Relaxed surfaces of Hf2TaSi2 (P4/mbm)

Miller indices refer to the conventional cell with roughly a = 6.8 Å, c = 3.7 Å. A slab's termination, or an adsorbate's site, needn't be the most stable one. Unless it was free, the lattice is the bulk crystal's, which may come from another functional.

A (001) slab (12 Hf, 12 Si and 6 Ta atoms), relaxed in RPBE with the first 14 atoms held:
30
Lattice="6.8627 0 0 0 6.8627 0 0 0 24.3569" pbc="T T F"
Hf 2.251 1.18 6.325
Hf 5.682 2.251 6.325
Hf 1.18 4.612 6.325
Hf 4.612 5.682 6.325
Ta 0 0 8.139
Si 4.295 0.863 8.117
Si 0.863 2.568 8.117
Ta 3.431 3.431 8.139
Si 5.999 4.295 8.117
Si 2.568 5.999 8.117
Hf 2.232 1.199 9.993
Hf 5.663 2.232 9.993
Hf 1.199 4.631 9.993
Hf 4.631 5.663 9.993
Ta 0 0 11.89
Si 4.293 0.862 11.858
Si 0.862 2.569 11.858
Ta 3.431 3.431 11.89
Si 6.001 4.293 11.858
Si 2.569 6.001 11.858
Hf 2.228 1.203 13.742
Hf 5.659 2.228 13.742
Hf 1.203 4.635 13.742
Hf 4.635 5.659 13.742
Ta 0 0 15.387
Ta 3.431 3.431 15.387
Si 4.3 0.868 15.665
Si 0.868 2.563 15.665
Si 5.994 4.3 15.665
Si 2.563 5.994 15.665

A (001) slab (12 Hf, 12 Si and 6 Ta atoms), relaxed in RPBE with the first 16 atoms held:
30
Lattice="6.8627 0 0 0 6.8627 0 0 0 24.3569" pbc="T T F"
Si 4.3 0.869 6.194
Si 0.869 2.563 6.194
Si 5.994 4.3 6.194
Si 2.563 5.994 6.194
Ta 0 0 6.462
Ta 3.431 3.431 6.462
Hf 2.229 1.202 8.116
Hf 5.661 2.229 8.116
Hf 1.202 4.633 8.116
Hf 4.633 5.661 8.116
Ta 0 0 9.993
Si 4.296 0.864 9.993
Si 0.864 2.567 9.993
Ta 3.431 3.431 9.993
Si 5.998 4.296 9.993
Si 2.567 5.998 9.993
Hf 2.232 1.199 11.864
Hf 5.663 2.232 11.864
Hf 1.199 4.631 11.864
Hf 4.631 5.663 11.864
Ta 0 0 13.718
Si 4.295 0.863 13.74
Si 0.863 2.568 13.74
Ta 3.431 3.431 13.718
Si 5.999 4.295 13.74
Si 2.568 5.999 13.74
Hf 2.251 1.18 15.532
Hf 5.682 2.251 15.532
Hf 1.18 4.612 15.532
Hf 4.612 5.682 15.532

A (001) slab with H added as an adsorbate (1 H, 12 Hf, 12 Si and 6 Ta atoms), relaxed in RPBE with the first 16 atoms held:
31
Lattice="6.8627 0 0 0 6.8627 0 0 0 24.3569" pbc="T T F"
Si 4.3 0.869 6.194
Si 0.869 2.563 6.194
Si 5.994 4.3 6.194
Si 2.563 5.994 6.194
Ta 0 0 6.462
Ta 3.431 3.431 6.462
Hf 2.229 1.202 8.116
Hf 5.661 2.229 8.116
Hf 1.202 4.633 8.116
Hf 4.633 5.661 8.116
Ta 0 0 9.993
Si 4.296 0.864 9.993
Si 0.864 2.567 9.993
Ta 3.431 3.431 9.993
Si 5.998 4.296 9.993
Si 2.567 5.998 9.993
Hf 2.24 1.207 11.863
Hf 5.66 2.229 11.872
Hf 1.191 4.622 11.855
Hf 4.638 5.672 11.863
Ta 0.001 0.008 13.728
Si 0.875 2.58 13.741
Ta 3.439 3.432 13.728
Si 6.011 4.306 13.74
Si 2.564 5.995 13.679
Si 4.292 0.86 13.782
Hf 2.18 1.1 15.535
Hf 5.716 2.288 15.534
Hf 1.218 4.651 15.529
Hf 4.533 5.611 15.535
H 2.684 6.115 16.559

A (001) slab with H added as an adsorbate (1 H, 12 Hf, 12 Si and 6 Ta atoms), relaxed in RPBE with the first 16 atoms held:
31
Lattice="6.8627 0 0 0 6.8627 0 0 0 24.3569" pbc="T T F"
Si 4.3 0.869 6.194
Si 0.869 2.563 6.194
Si 5.994 4.3 6.194
Si 2.563 5.994 6.194
Ta 0 0 6.462
Ta 3.431 3.431 6.462
Hf 2.229 1.202 8.116
Hf 5.661 2.229 8.116
Hf 1.202 4.633 8.116
Hf 4.633 5.661 8.116
Ta 0 0 9.993
Si 4.296 0.864 9.993
Si 0.864 2.567 9.993
Ta 3.431 3.431 9.993
Si 5.998 4.296 9.993
Si 2.567 5.998 9.993
Hf 2.229 1.202 11.861
Hf 5.671 2.24 11.863
Hf 1.191 4.623 11.863
Hf 4.634 5.66 11.862
Ta 0 0 13.732
Si 4.297 0.867 13.708
Ta 3.431 3.432 13.732
Si 2.564 5.997 13.708
Si 0.868 2.563 13.759
Si 5.994 4.3 13.764
Hf 2.302 1.129 15.518
Hf 5.672 2.236 15.539
Hf 1.195 4.622 15.539
Hf 4.557 5.737 15.52
H 0.037 3.395 16.725

A (001) slab with H added as an adsorbate (1 H, 12 Hf, 12 Si and 6 Ta atoms), relaxed in RPBE with the first 16 atoms held:
31
Lattice="6.8627 0 0 0 6.8627 0 0 0 24.3569" pbc="T T F"
Si 4.3 0.869 6.194
Si 0.869 2.563 6.194
Si 5.994 4.3 6.194
Si 2.563 5.994 6.194
Ta 0 0 6.462
Ta 3.431 3.431 6.462
Hf 2.229 1.202 8.116
Hf 5.661 2.229 8.116
Hf 1.202 4.633 8.116
Hf 4.633 5.661 8.116
Ta 0 0 9.993
Si 4.296 0.864 9.993
Si 0.864 2.567 9.993
Ta 3.431 3.431 9.993
Si 5.998 4.296 9.993
Si 2.567 5.998 9.993
Hf 2.236 1.197 11.864
Hf 5.666 2.236 11.864
Hf 1.197 4.627 11.864
Hf 4.627 5.666 11.864
Ta 0 0 13.737
Si 4.295 0.863 13.735
Si 0.863 2.568 13.735
Ta 3.431 3.431 13.737
Si 6 4.295 13.735
Si 2.568 6 13.735
Hf 2.272 1.197 15.523
Hf 5.666 2.272 15.523
Hf 1.197 4.591 15.523
Hf 4.591 5.666 15.523
H 0 0 15.705
